Relaxed structures from a DFT study of the hcp Ti(0001) / bcc Mo(110) junction

They can include metastable forms and reference structures, such as a clean host or a free molecule. Learned potentials proposed many of the starting structures, and made any amorphous part.

The stack (Mo75Ti71), relaxed in r2SCAN under constraints:
146
Lattice="7.7425 0 0 0 13.5482 0 0 0 34" pbc="T T F"
Ti 6.076 0.328 6.5
Ti 1.098 1.295 6.5
Ti 3.863 2.263 6.5
Ti 6.629 3.231 6.5
Ti 1.651 4.199 6.5
Ti 4.417 5.166 6.5
Ti 7.182 6.134 6.5
Ti 2.204 7.102 6.5
Ti 4.97 8.07 6.5
Ti 7.735 9.037 6.5
Ti 2.757 10.005 6.5
Ti 5.523 10.973 6.5
Ti 0.545 11.94 6.5
Ti 3.31 12.908 6.5
Ti 2.773 0.963 8.816
Ti 5.538 1.93 8.816
Ti 0.561 2.898 8.816
Ti 3.326 3.866 8.816
Ti 6.091 4.834 8.816
Ti 1.114 5.801 8.816
Ti 3.879 6.769 8.816
Ti 6.644 7.737 8.816
Ti 1.667 8.704 8.816
Ti 4.432 9.672 8.816
Ti 7.197 10.64 8.816
Ti 2.22 11.608 8.816
Ti 4.985 12.575 8.816
Ti 0.008 13.543 8.816
Ti 1.06 1.3 11.143
Ti 3.803 2.254 11.15
Ti 6.577 3.189 11.141
Ti 6.019 0.326 11.173
Ti 1.584 4.21 11.191
Ti 4.368 5.162 11.189
Ti 7.205 6.187 11.219
Ti 2.244 7.128 11.189
Ti 5.026 8.078 11.203
Ti 0.021 9.081 11.206
Ti 2.795 10.025 11.177
Ti 5.544 10.997 11.194
Ti 0.535 11.948 11.17
Ti 3.29 12.913 11.177
Ti 7.636 0.009 13.435
Ti 5.405 1.935 13.442
Ti 0.435 2.887 13.402
Ti 6.116 4.795 13.397
Ti 2.651 0.915 13.461
Ti 3.239 3.785 13.454
Ti 1.299 5.892 13.508
Ti 4.078 6.786 13.473
Ti 1.815 8.711 13.478
Ti 4.507 9.667 13.544
Ti 2.219 11.563 13.471
Ti 4.898 12.539 13.547
Ti 6.827 7.804 13.576
Ti 7.222 10.647 13.572
Ti 0.843 1.586 15.733
Mo 5.865 3.412 15.734
Ti 0.739 12.352 15.743
Ti 5.947 0.638 15.836
Mo 3.424 2.465 15.819
Ti 0.629 4.392 15.828
Ti 3.393 7.987 15.837
Mo 5.905 8.866 15.81
Mo 0.745 9.689 15.797
Mo 3.314 10.683 15.777
Mo 5.919 11.487 15.828
Mo 3.384 13.345 15.771
Ti 3.318 5.172 15.87
Ti 5.931 6.162 15.85
Mo 0.749 7.084 15.855
Ti 7.21 2.53 18.049
Ti 4.617 9.722 18.03
Mo 7.212 10.639 18.038
Ti 4.641 12.534 18.019
Ti 2.167 0.731 18.062
Mo 4.669 1.658 18.083
Ti 2.101 3.507 18.06
Mo 4.666 4.335 18.082
Mo 7.204 5.217 18.099
Mo 2.023 6.139 18.076
Mo 4.6 7.011 18.097
Mo 7.143 7.922 18.063
Ti 1.985 8.779 18.094
Ti 2.031 11.516 18.071
Ti 7.301 13.299 18.117
Mo 5.93 0.713 20.297
Mo 0.776 1.627 20.309
Mo 3.356 2.513 20.31
Mo 5.92 3.431 20.327
Mo 0.745 4.318 20.311
Mo 3.339 5.214 20.311
Mo 5.93 6.133 20.304
Mo 0.774 7.028 20.303
Mo 3.367 7.935 20.312
Mo 5.939 8.835 20.316
Mo 0.756 9.737 20.308
Mo 3.354 10.635 20.305
Mo 5.936 11.545 20.286
Mo 0.784 12.461 20.325
Mo 3.352 13.342 20.322
Mo 2.068 0.713 22.529
Mo 4.647 1.612 22.525
Mo 7.226 2.509 22.535
Mo 2.067 3.42 22.542
Mo 4.646 4.324 22.521
Mo 7.223 5.225 22.527
Mo 2.055 6.129 22.527
Mo 4.63 7.033 22.525
Mo 7.205 7.934 22.524
Mo 2.048 8.835 22.533
Mo 4.633 9.748 22.525
Mo 7.216 10.644 22.521
Mo 2.054 11.544 22.525
Mo 4.641 12.455 22.524
Mo 7.222 13.347 22.524
Mo 5.931 0.71 24.758
Mo 0.769 1.613 24.758
Mo 3.35 2.516 24.758
Mo 5.931 3.419 24.758
Mo 0.769 4.322 24.758
Mo 3.35 5.226 24.758
Mo 5.931 6.129 24.758
Mo 0.769 7.032 24.758
Mo 3.35 7.935 24.758
Mo 5.931 8.839 24.758
Mo 0.769 9.742 24.758
Mo 3.35 10.645 24.758
Mo 5.931 11.548 24.758
Mo 0.769 12.451 24.758
Mo 3.35 13.355 24.758
Mo 2.06 0.71 26.99
Mo 4.641 1.613 26.99
Mo 7.221 2.516 26.99
Mo 2.06 3.419 26.99
Mo 4.641 4.322 26.99
Mo 7.221 5.226 26.99
Mo 2.06 6.129 26.99
Mo 4.641 7.032 26.99
Mo 7.221 7.935 26.99
Mo 2.06 8.839 26.99
Mo 4.641 9.742 26.99
Mo 7.221 10.645 26.99
Mo 2.06 11.548 26.99
Mo 4.641 12.451 26.99
Mo 7.221 13.355 26.99

The stack (Mo75Ti71), relaxed in r2SCAN under constraints:
146
Lattice="7.7425 0 0 0 13.5482 0 0 0 34" pbc="T T F"
Ti 6.076 0.328 6.5
Ti 1.098 1.295 6.5
Ti 3.863 2.263 6.5
Ti 6.629 3.231 6.5
Ti 1.651 4.199 6.5
Ti 4.417 5.166 6.5
Ti 7.182 6.134 6.5
Ti 2.204 7.102 6.5
Ti 4.97 8.07 6.5
Ti 7.735 9.037 6.5
Ti 2.757 10.005 6.5
Ti 5.523 10.973 6.5
Ti 0.545 11.94 6.5
Ti 3.31 12.908 6.5
Ti 2.773 0.963 8.816
Ti 5.538 1.93 8.816
Ti 0.561 2.898 8.816
Ti 3.326 3.866 8.816
Ti 6.091 4.834 8.816
Ti 1.114 5.801 8.816
Ti 3.879 6.769 8.816
Ti 6.644 7.737 8.816
Ti 1.667 8.704 8.816
Ti 4.432 9.672 8.816
Ti 7.197 10.64 8.816
Ti 2.22 11.608 8.816
Ti 4.985 12.575 8.816
Ti 0.008 13.543 8.816
Ti 6.111 0.371 11.202
Ti 1.141 1.29 11.167
Ti 3.88 2.298 11.194
Ti 6.598 3.241 11.166
Ti 1.635 4.216 11.166
Ti 4.365 5.18 11.176
Ti 7.144 6.114 11.158
Ti 2.123 7.067 11.162
Ti 4.886 8.05 11.167
Ti 7.661 9.067 11.186
Ti 2.747 10.006 11.187
Ti 5.555 11.017 11.224
Ti 0.589 11.967 11.199
Ti 3.387 12.926 11.18
Ti 0.55 2.877 13.382
Ti 5.975 4.823 13.431
Ti 6.513 7.68 13.389
Ti 1.591 8.66 13.376
Ti 0.145 0.022 13.515
Ti 2.869 0.928 13.496
Ti 0.942 5.713 13.495
Ti 3.715 6.788 13.468
Ti 4.552 9.692 13.489
Ti 2.451 11.641 13.451
Ti 5.57 1.931 13.582
Ti 3.217 3.814 13.561
Ti 7.436 10.716 13.559
Ti 5.172 12.621 13.573
Mo 4.193 0.156 15.818
Mo 6.781 0.895 15.781
Ti 1.634 1.97 15.832
Mo 4.283 2.793 15.822
Ti 6.89 3.69 15.817
Mo 1.744 4.578 15.774
Ti 4.283 5.477 15.802
Mo 6.837 6.405 15.79
Mo 4.23 8.264 15.775
Ti 6.78 9.062 15.762
Ti 1.676 10.063 15.772
Ti 1.677 12.774 15.779
Ti 1.729 7.19 15.857
Mo 4.187 10.948 15.878
Mo 6.73 11.815 15.874
Ti 5.566 1.915 18.022
Mo 2.974 3.704 18.011
Ti 0.446 5.483 18.03
Ti 5.498 12.683 18.043
Ti 0.378 0.143 18.063
Mo 2.988 0.938 18.05
Mo 0.403 2.82 18.104
Ti 5.548 4.668 18.117
Mo 3.001 6.406 18.104
Mo 5.539 7.291 18.059
Ti 0.325 8.256 18.101
Ti 2.941 9.095 18.086
Ti 5.567 9.917 18.119
Mo 0.359 10.944 18.055
Mo 2.919 11.795 18.057
Mo 4.245 0.095 20.287
Mo 6.817 0.97 20.316
Mo 1.673 1.89 20.277
Mo 4.255 2.808 20.295
Mo 6.848 3.691 20.29
Mo 1.683 4.601 20.33
Mo 4.24 5.502 20.321
Mo 6.838 6.404 20.302
Mo 1.681 7.301 20.304
Mo 4.262 8.216 20.324
Mo 6.833 9.109 20.344
Mo 1.657 10.006 20.312
Mo 4.236 10.923 20.294
Mo 6.839 11.814 20.284
Mo 1.674 12.729 20.319
Mo 0.385 0.086 22.513
Mo 2.966 0.987 22.517
Mo 5.546 1.885 22.517
Mo 0.384 2.794 22.52
Mo 2.962 3.688 22.511
Mo 5.546 4.598 22.534
Mo 0.386 5.498 22.528
Mo 2.965 6.405 22.526
Mo 5.539 7.303 22.535
Mo 0.379 8.213 22.532
Mo 2.96 9.116 22.533
Mo 5.548 10.02 22.529
Mo 0.382 10.926 22.526
Mo 2.961 11.828 22.512
Mo 5.538 12.724 22.533
Mo 4.255 0.084 24.756
Mo 6.836 0.987 24.756
Mo 1.674 1.89 24.756
Mo 4.255 2.794 24.756
Mo 6.836 3.697 24.756
Mo 1.674 4.6 24.756
Mo 4.255 5.503 24.756
Mo 6.836 6.406 24.756
Mo 1.674 7.31 24.756
Mo 4.255 8.213 24.756
Mo 6.836 9.116 24.756
Mo 1.674 10.019 24.756
Mo 4.255 10.922 24.756
Mo 6.836 11.826 24.756
Mo 1.674 12.729 24.756
Mo 0.383 0.084 26.989
Mo 2.964 0.987 26.989
Mo 5.545 1.89 26.989
Mo 0.383 2.794 26.989
Mo 2.964 3.697 26.989
Mo 5.545 4.6 26.989
Mo 0.383 5.503 26.989
Mo 2.964 6.406 26.989
Mo 5.545 7.31 26.989
Mo 0.383 8.213 26.989
Mo 2.964 9.116 26.989
Mo 5.545 10.019 26.989
Mo 0.383 10.922 26.989
Mo 2.964 11.826 26.989
Mo 5.545 12.729 26.989

The stack (Mo75Ti71), relaxed in r2SCAN under constraints:
146
Lattice="7.7425 0 0 0 13.5482 0 0 0 34" pbc="T T F"
Ti 6.076 0.328 6.5
Ti 1.098 1.295 6.5
Ti 3.863 2.263 6.5
Ti 6.629 3.231 6.5
Ti 1.651 4.199 6.5
Ti 4.417 5.166 6.5
Ti 7.182 6.134 6.5
Ti 2.204 7.102 6.5
Ti 4.97 8.07 6.5
Ti 7.735 9.037 6.5
Ti 2.757 10.005 6.5
Ti 5.523 10.973 6.5
Ti 0.545 11.94 6.5
Ti 3.31 12.908 6.5
Ti 2.773 0.963 8.816
Ti 5.538 1.93 8.816
Ti 0.561 2.898 8.816
Ti 3.326 3.866 8.816
Ti 6.091 4.834 8.816
Ti 1.114 5.801 8.816
Ti 3.879 6.769 8.816
Ti 6.644 7.737 8.816
Ti 1.667 8.704 8.816
Ti 4.432 9.672 8.816
Ti 7.197 10.64 8.816
Ti 2.22 11.608 8.816
Ti 4.985 12.575 8.816
Ti 0.008 13.543 8.816
Ti 6.035 0.329 11.15
Ti 1.104 1.325 11.202
Ti 3.892 2.289 11.208
Ti 6.681 3.247 11.194
Ti 1.696 4.232 11.192
Ti 4.465 5.215 11.19
Ti 7.214 6.14 11.18
Ti 2.212 7.119 11.192
Ti 4.941 8.09 11.167
Ti 7.704 9.035 11.174
Ti 2.707 10.009 11.181
Ti 5.472 10.955 11.172
Ti 0.487 11.905 11.154
Ti 3.24 12.907 11.178
Ti 5.741 1.907 13.449
Ti 4.934 12.589 13.4
Ti 7.716 13.504 13.365
Ti 2.9 1.002 13.51
Ti 0.772 2.952 13.522
Ti 3.479 3.908 13.487
Ti 6.206 4.812 13.532
Ti 1.168 5.795 13.537
Ti 6.596 7.676 13.461
Ti 1.557 8.644 13.543
Ti 4.313 9.661 13.452
Ti 7.047 10.558 13.483
Ti 2.108 11.625 13.475
Ti 3.879 6.771 13.561
Mo 5.135 0.439 15.759
Ti 0.017 1.324 15.821
Ti 5.068 3.125 15.8
Mo 2.553 4.93 15.783
Mo 5.109 5.788 15.815
Mo 7.725 6.804 15.788
Mo 2.564 7.582 15.835
Ti 5.148 8.444 15.803
Mo 0.006 9.407 15.772
Ti 2.553 10.263 15.794
Ti 0.111 12.055 15.76
Mo 2.648 13.096 15.797
Mo 2.494 2.302 15.855
Ti 7.731 4.132 15.913
Ti 5.154 11.348 15.854
Ti 1.254 5.793 18.041
Mo 3.835 6.788 18.047
Ti 1.241 8.582 18.034
Ti 6.525 10.278 18.049
Mo 1.293 0.467 18.108
Mo 3.863 1.291 18.083
Ti 6.416 2.282 18.119
Mo 1.267 3.088 18.106
Ti 3.819 4.046 18.106
Mo 6.391 4.966 18.086
Mo 6.42 7.598 18.077
Ti 3.866 9.505 18.113
Ti 1.365 11.352 18.121
Mo 3.905 12.194 18.094
Ti 6.477 13.071 18.058
Mo 5.156 0.451 20.329
Mo 7.729 1.313 20.331
Mo 2.574 2.252 20.313
Mo 7.73 4.051 20.303
Mo 2.561 4.955 20.345
Mo 5.139 5.837 20.302
Mo 7.723 6.773 20.311
Mo 2.57 7.645 20.289
Mo 5.164 8.57 20.321
Mo 0 9.47 20.326
Mo 2.573 10.359 20.342
Mo 5.152 11.278 20.3
Mo 7.729 12.17 20.339
Mo 2.577 13.08 20.309
Mo 5.144 3.139 20.353
Mo 1.283 0.444 22.541
Mo 3.859 1.326 22.543
Mo 6.44 2.248 22.546
Mo 1.276 3.141 22.545
Mo 3.858 4.05 22.533
Mo 6.437 4.958 22.539
Mo 1.279 5.852 22.533
Mo 3.857 6.765 22.539
Mo 6.435 7.653 22.523
Mo 1.272 8.559 22.541
Mo 3.86 9.466 22.532
Mo 6.444 10.363 22.547
Mo 1.288 11.276 22.537
Mo 3.869 12.178 22.546
Mo 6.446 13.072 22.545
Mo 5.151 0.435 24.77
Mo 7.731 1.338 24.77
Mo 2.57 2.241 24.77
Mo 5.151 3.144 24.77
Mo 7.731 4.047 24.77
Mo 2.57 4.951 24.77
Mo 5.151 5.854 24.77
Mo 7.731 6.757 24.77
Mo 2.57 7.66 24.77
Mo 5.151 8.563 24.77
Mo 7.731 9.467 24.77
Mo 2.57 10.37 24.77
Mo 5.151 11.273 24.77
Mo 7.731 12.176 24.77
Mo 2.57 13.08 24.77
Mo 1.279 0.435 27.003
Mo 3.86 1.338 27.003
Mo 6.441 2.241 27.003
Mo 1.279 3.144 27.003
Mo 3.86 4.047 27.003
Mo 6.441 4.951 27.003
Mo 1.279 5.854 27.003
Mo 3.86 6.757 27.003
Mo 6.441 7.66 27.003
Mo 1.279 8.563 27.003
Mo 3.86 9.467 27.003
Mo 6.441 10.37 27.003
Mo 1.279 11.273 27.003
Mo 3.86 12.176 27.003
Mo 6.441 13.08 27.003

The stack (Mo75Ti71, net moment 18.4 μB), relaxed in r2SCAN under constraints:
146
Lattice="7.7425 0 0 0 13.5482 0 0 0 34" pbc="T T F"
Ti 6.076 0.328 6.5
Ti 1.098 1.295 6.5
Ti 3.863 2.263 6.5
Ti 6.629 3.231 6.5
Ti 1.651 4.199 6.5
Ti 4.417 5.166 6.5
Ti 7.182 6.134 6.5
Ti 2.204 7.102 6.5
Ti 4.97 8.07 6.5
Ti 7.735 9.037 6.5
Ti 2.757 10.005 6.5
Ti 5.523 10.973 6.5
Ti 0.545 11.94 6.5
Ti 3.31 12.908 6.5
Ti 2.773 0.963 8.816
Ti 5.538 1.93 8.816
Ti 0.561 2.898 8.816
Ti 3.326 3.866 8.816
Ti 6.091 4.834 8.816
Ti 1.114 5.801 8.816
Ti 3.879 6.769 8.816
Ti 6.644 7.737 8.816
Ti 1.667 8.704 8.816
Ti 4.432 9.672 8.816
Ti 7.197 10.64 8.816
Ti 2.22 11.608 8.816
Ti 4.985 12.575 8.816
Ti 0.008 13.543 8.816
Ti 6.119 0.369 11.232
Ti 1.149 1.288 11.191
Ti 3.888 2.299 11.219
Ti 6.608 3.237 11.189
Ti 1.643 4.217 11.192
Ti 4.368 5.178 11.201
Ti 7.15 6.117 11.184
Ti 2.129 7.067 11.187
Ti 4.893 8.046 11.193
Ti 7.66 9.058 11.215
Ti 2.746 10 11.213
Ti 0.595 11.967 11.224
Ti 3.396 12.926 11.207
Ti 5.556 11.016 11.252
Ti 0.556 2.875 13.407
Ti 6.505 7.671 13.425
Ti 1.585 8.652 13.403
Ti 0.149 0.023 13.537
Ti 2.877 0.931 13.518
Ti 5.981 4.819 13.45
Ti 0.946 5.712 13.526
Ti 3.715 6.787 13.492
Ti 4.545 9.688 13.506
Ti 2.452 11.641 13.468
Ti 5.576 1.931 13.605
Ti 3.224 3.813 13.59
Ti 7.432 10.718 13.568
Ti 5.178 12.623 13.599
Mo 4.203 0.161 15.846
Mo 6.79 0.897 15.808
Mo 4.293 2.795 15.849
Ti 6.905 3.695 15.843
Mo 1.759 4.583 15.802
Ti 4.302 5.485 15.827
Mo 6.858 6.411 15.821
Mo 4.25 8.273 15.802
Ti 6.801 9.073 15.789
Ti 1.694 10.07 15.794
Ti 1.677 12.77 15.809
Ti 1.643 1.97 15.858
Ti 1.747 7.198 15.886
Mo 4.21 10.956 15.902
Mo 6.742 11.823 15.901
Ti 5.577 1.922 18.048
Mo 2.988 3.711 18.037
Ti 0.389 0.149 18.092
Mo 2.999 0.944 18.078
Mo 0.416 2.827 18.13
Ti 5.562 4.676 18.142
Ti 0.461 5.491 18.054
Mo 3.019 6.414 18.131
Mo 5.555 7.299 18.086
Ti 0.339 8.264 18.133
Ti 2.956 9.104 18.113
Ti 5.584 9.924 18.147
Mo 0.373 10.952 18.087
Mo 2.932 11.803 18.088
Ti 5.508 12.69 18.073
Mo 4.259 0.104 20.316
Mo 6.831 0.979 20.343
Mo 1.687 1.898 20.304
Mo 4.269 2.817 20.321
Mo 6.862 3.7 20.316
Mo 4.254 5.511 20.348
Mo 6.853 6.412 20.329
Mo 1.696 7.309 20.331
Mo 1.672 10.015 20.34
Mo 4.25 10.932 20.323
Mo 6.853 11.824 20.313
Mo 1.688 12.738 20.348
Mo 1.698 4.61 20.355
Mo 4.277 8.226 20.351
Mo 6.848 9.117 20.372
Mo 0.399 0.094 22.539
Mo 2.98 0.994 22.543
Mo 5.559 1.893 22.543
Mo 0.397 2.802 22.546
Mo 2.975 3.695 22.536
Mo 2.975 11.836 22.539
Mo 5.559 4.605 22.56
Mo 0.4 5.505 22.553
Mo 2.978 6.412 22.551
Mo 5.553 7.31 22.561
Mo 0.393 8.22 22.558
Mo 2.974 9.124 22.559
Mo 5.561 10.027 22.555
Mo 0.396 10.933 22.552
Mo 5.551 12.732 22.559
Mo 4.266 0.09 24.781
Mo 6.847 0.993 24.781
Mo 1.685 1.896 24.781
Mo 4.266 2.799 24.781
Mo 6.847 3.703 24.781
Mo 1.685 4.606 24.781
Mo 4.266 5.509 24.781
Mo 6.847 6.412 24.781
Mo 1.685 7.316 24.781
Mo 4.266 8.219 24.781
Mo 6.847 9.122 24.781
Mo 1.685 10.025 24.781
Mo 4.266 10.928 24.781
Mo 6.847 11.832 24.781
Mo 1.685 12.735 24.781
Mo 0.395 0.09 27.013
Mo 2.976 0.993 27.013
Mo 5.557 1.896 27.013
Mo 0.395 2.799 27.013
Mo 2.976 3.703 27.013
Mo 5.557 4.606 27.013
Mo 0.395 5.509 27.013
Mo 2.976 6.412 27.013
Mo 5.557 7.316 27.013
Mo 0.395 8.219 27.013
Mo 2.976 9.122 27.013
Mo 5.557 10.025 27.013
Mo 0.395 10.928 27.013
Mo 2.976 11.832 27.013
Mo 5.557 12.735 27.013

The stack (Mo75Ti71, net moment 17.1 μB), relaxed in r2SCAN under constraints:
146
Lattice="7.7425 0 0 0 13.5482 0 0 0 34" pbc="T T F"
Ti 6.076 0.328 6.5
Ti 1.098 1.295 6.5
Ti 3.863 2.263 6.5
Ti 6.629 3.231 6.5
Ti 1.651 4.199 6.5
Ti 4.417 5.166 6.5
Ti 7.182 6.134 6.5
Ti 2.204 7.102 6.5
Ti 4.97 8.07 6.5
Ti 7.735 9.037 6.5
Ti 2.757 10.005 6.5
Ti 5.523 10.973 6.5
Ti 0.545 11.94 6.5
Ti 3.31 12.908 6.5
Ti 2.773 0.963 8.816
Ti 5.538 1.93 8.816
Ti 0.561 2.898 8.816
Ti 3.326 3.866 8.816
Ti 6.091 4.834 8.816
Ti 1.114 5.801 8.816
Ti 3.879 6.769 8.816
Ti 6.644 7.737 8.816
Ti 1.667 8.704 8.816
Ti 4.432 9.672 8.816
Ti 7.197 10.64 8.816
Ti 2.22 11.608 8.816
Ti 4.985 12.575 8.816
Ti 0.008 13.543 8.816
Ti 6.037 0.321 11.177
Ti 1.101 1.314 11.228
Ti 3.892 2.289 11.234
Ti 6.685 3.249 11.217
Ti 1.707 4.23 11.219
Ti 4.471 5.211 11.217
Ti 7.22 6.137 11.206
Ti 2.22 7.12 11.218
Ti 4.952 8.085 11.189
Ti 7.713 9.033 11.197
Ti 2.709 10.008 11.207
Ti 5.478 10.96 11.195
Ti 0.495 11.909 11.174
Ti 3.25 12.905 11.2
Ti 4.927 12.585 13.431
Ti 7.71 13.499 13.395
Ti 2.891 1 13.526
Ti 5.735 1.911 13.466
Ti 0.773 2.953 13.54
Ti 3.486 3.909 13.516
Ti 6.603 7.678 13.485
Ti 4.322 9.659 13.47
Ti 7.057 10.563 13.502
Ti 2.11 11.628 13.496
Ti 6.21 4.817 13.556
Ti 1.175 5.798 13.559
Ti 3.886 6.773 13.582
Ti 1.564 8.645 13.567
Mo 5.148 0.44 15.784
Ti 0.03 1.327 15.845
Ti 5.084 3.129 15.826
Mo 2.564 4.933 15.811
Mo 5.118 5.791 15.842
Mo 7.735 6.809 15.814
Ti 5.156 8.447 15.829
Mo 0.015 9.409 15.795
Ti 2.565 10.268 15.818
Ti 0.121 12.06 15.788
Mo 2.662 13.101 15.823
Mo 2.508 2.305 15.878
Ti 0.001 4.137 15.938
Mo 2.574 7.586 15.86
Ti 5.169 11.349 15.879
Mo 1.306 0.471 18.133
Mo 3.875 1.294 18.11
Ti 6.427 2.286 18.145
Mo 1.278 3.091 18.133
Ti 3.83 4.049 18.133
Mo 6.402 4.97 18.112
Ti 1.265 5.796 18.067
Mo 3.846 6.792 18.073
Mo 6.431 7.601 18.104
Ti 1.252 8.586 18.059
Ti 3.877 9.51 18.138
Ti 6.537 10.281 18.075
Ti 1.377 11.356 18.147
Mo 3.917 12.199 18.119
Ti 6.488 13.074 18.085
Mo 2.586 2.256 20.339
Mo 7.742 4.054 20.329
Mo 5.15 5.841 20.328
Mo 7.734 6.777 20.337
Mo 2.581 7.649 20.315
Mo 5.175 8.574 20.347
Mo 5.163 11.282 20.326
Mo 2.589 13.084 20.335
Mo 5.168 0.454 20.355
Mo 7.741 1.316 20.357
Mo 5.155 3.142 20.38
Mo 2.572 4.959 20.371
Mo 0.011 9.474 20.352
Mo 2.585 10.363 20.369
Mo 7.74 12.174 20.366
Mo 6.447 7.656 22.549
Mo 1.294 0.447 22.567
Mo 3.87 1.329 22.568
Mo 6.451 2.251 22.571
Mo 1.287 3.144 22.571
Mo 3.87 4.054 22.558
Mo 6.449 4.961 22.565
Mo 1.29 5.855 22.559
Mo 3.868 6.769 22.565
Mo 1.283 8.562 22.566
Mo 3.87 9.469 22.559
Mo 6.455 10.366 22.572
Mo 1.299 11.28 22.563
Mo 3.88 12.181 22.572
Mo 6.457 13.076 22.571
Mo 5.162 0.438 24.796
Mo 0 1.341 24.796
Mo 2.581 2.244 24.796
Mo 5.162 3.147 24.796
Mo 0 4.05 24.796
Mo 2.581 4.954 24.796
Mo 5.162 5.857 24.796
Mo 0 6.76 24.796
Mo 2.581 7.663 24.796
Mo 5.162 8.566 24.796
Mo 0 9.47 24.796
Mo 2.581 10.373 24.796
Mo 5.162 11.276 24.796
Mo 0 12.179 24.796
Mo 2.581 13.082 24.796
Mo 1.29 0.438 27.028
Mo 3.871 1.341 27.028
Mo 6.452 2.244 27.028
Mo 1.29 3.147 27.028
Mo 3.871 4.05 27.028
Mo 6.452 4.954 27.028
Mo 1.29 5.857 27.028
Mo 3.871 6.76 27.028
Mo 6.452 7.663 27.028
Mo 1.29 8.566 27.028
Mo 3.871 9.47 27.028
Mo 6.452 10.373 27.028
Mo 1.29 11.276 27.028
Mo 3.871 12.179 27.028
Mo 6.452 13.082 27.028

The stack (Mo75Ti71, net moment 18.7 μB), relaxed in r2SCAN under constraints:
146
Lattice="7.7425 0 0 0 13.5482 0 0 0 34" pbc="T T F"
Ti 6.076 0.328 6.5
Ti 1.098 1.295 6.5
Ti 3.863 2.263 6.5
Ti 6.629 3.231 6.5
Ti 1.651 4.199 6.5
Ti 4.417 5.166 6.5
Ti 7.182 6.134 6.5
Ti 2.204 7.102 6.5
Ti 4.97 8.07 6.5
Ti 7.735 9.037 6.5
Ti 2.757 10.005 6.5
Ti 5.523 10.973 6.5
Ti 0.545 11.94 6.5
Ti 3.31 12.908 6.5
Ti 2.773 0.963 8.816
Ti 5.538 1.93 8.816
Ti 0.561 2.898 8.816
Ti 3.326 3.866 8.816
Ti 6.091 4.834 8.816
Ti 1.114 5.801 8.816
Ti 3.879 6.769 8.816
Ti 6.644 7.737 8.816
Ti 1.667 8.704 8.816
Ti 4.432 9.672 8.816
Ti 7.197 10.64 8.816
Ti 2.22 11.608 8.816
Ti 4.985 12.575 8.816
Ti 0.008 13.543 8.816
Ti 6.022 0.326 11.199
Ti 1.064 1.294 11.168
Ti 3.807 2.25 11.174
Ti 6.578 3.201 11.17
Ti 1.605 4.214 11.219
Ti 4.39 5.159 11.215
Ti 7.209 6.176 11.245
Ti 2.249 7.126 11.214
Ti 5.035 8.086 11.229
Ti 0.029 9.075 11.234
Ti 2.803 10.021 11.203
Ti 5.547 10.997 11.219
Ti 0.541 11.941 11.193
Ti 3.294 12.91 11.202
Ti 0.458 2.891 13.412
Ti 6.14 4.806 13.444
Ti 7.639 13.545 13.449
Ti 2.659 0.913 13.485
Ti 5.42 1.937 13.467
Ti 3.268 3.791 13.479
Ti 1.299 5.89 13.533
Ti 4.071 6.793 13.491
Ti 1.808 8.712 13.502
Ti 2.213 11.564 13.494
Ti 6.818 7.799 13.597
Ti 4.502 9.668 13.572
Ti 7.216 10.644 13.596
Ti 4.896 12.537 13.57
Ti 0.825 1.594 15.758
Mo 3.411 2.465 15.846
Mo 5.845 3.406 15.765
Mo 5.895 8.864 15.837
Mo 0.736 9.683 15.827
Mo 3.299 10.681 15.805
Ti 0.73 12.353 15.772
Mo 3.372 13.34 15.799
Ti 5.932 0.632 15.87
Ti 0.622 4.38 15.857
Ti 3.304 5.171 15.901
Ti 5.916 6.162 15.886
Mo 0.73 7.078 15.882
Ti 3.378 7.984 15.863
Mo 5.909 11.481 15.858
Ti 4.626 12.53 18.05
Ti 2.149 0.728 18.087
Mo 4.655 1.655 18.114
Ti 7.196 2.525 18.084
Ti 2.088 3.505 18.095
Mo 4.651 4.331 18.114
Mo 7.19 5.212 18.131
Mo 2.007 6.136 18.104
Mo 4.586 7.007 18.127
Mo 7.13 7.918 18.092
Ti 1.972 8.775 18.123
Ti 4.603 9.718 18.059
Mo 7.198 10.634 18.068
Ti 2.017 11.512 18.099
Ti 7.284 13.289 18.152
Mo 5.915 0.708 20.329
Mo 0.762 1.622 20.339
Mo 3.342 2.508 20.341
Mo 0.731 4.314 20.343
Mo 3.325 5.21 20.343
Mo 5.916 6.13 20.335
Mo 0.761 7.024 20.334
Mo 3.353 7.93 20.342
Mo 5.925 8.831 20.346
Mo 0.743 9.732 20.338
Mo 3.34 10.631 20.336
Mo 5.922 11.539 20.318
Mo 5.906 3.427 20.359
Mo 0.771 12.456 20.357
Mo 3.338 13.338 20.353
Mo 2.054 0.71 22.56
Mo 4.633 1.609 22.555
Mo 7.213 2.506 22.566
Mo 2.054 3.417 22.573
Mo 4.633 4.321 22.552
Mo 7.21 5.223 22.557
Mo 2.042 6.126 22.558
Mo 4.618 7.031 22.555
Mo 7.193 7.932 22.554
Mo 2.035 8.832 22.563
Mo 4.619 9.744 22.555
Mo 7.203 10.641 22.552
Mo 2.041 11.541 22.555
Mo 4.627 12.452 22.555
Mo 7.209 13.344 22.555
Mo 5.917 0.706 24.788
Mo 0.755 1.609 24.788
Mo 3.336 2.512 24.788
Mo 5.917 3.416 24.788
Mo 0.755 4.319 24.788
Mo 3.336 5.222 24.788
Mo 5.917 6.125 24.788
Mo 0.755 7.028 24.788
Mo 3.336 7.932 24.788
Mo 5.917 8.835 24.788
Mo 0.755 9.738 24.788
Mo 3.336 10.641 24.788
Mo 5.917 11.545 24.788
Mo 0.755 12.448 24.788
Mo 3.336 13.351 24.788
Mo 2.046 0.706 27.021
Mo 4.627 1.609 27.021
Mo 7.208 2.512 27.021
Mo 2.046 3.416 27.021
Mo 4.627 4.319 27.021
Mo 7.208 5.222 27.021
Mo 2.046 6.125 27.021
Mo 4.627 7.028 27.021
Mo 7.208 7.932 27.021
Mo 2.046 8.835 27.021
Mo 4.627 9.738 27.021
Mo 7.208 10.641 27.021
Mo 2.046 11.545 27.021
Mo 4.627 12.448 27.021
Mo 7.208 13.351 27.021
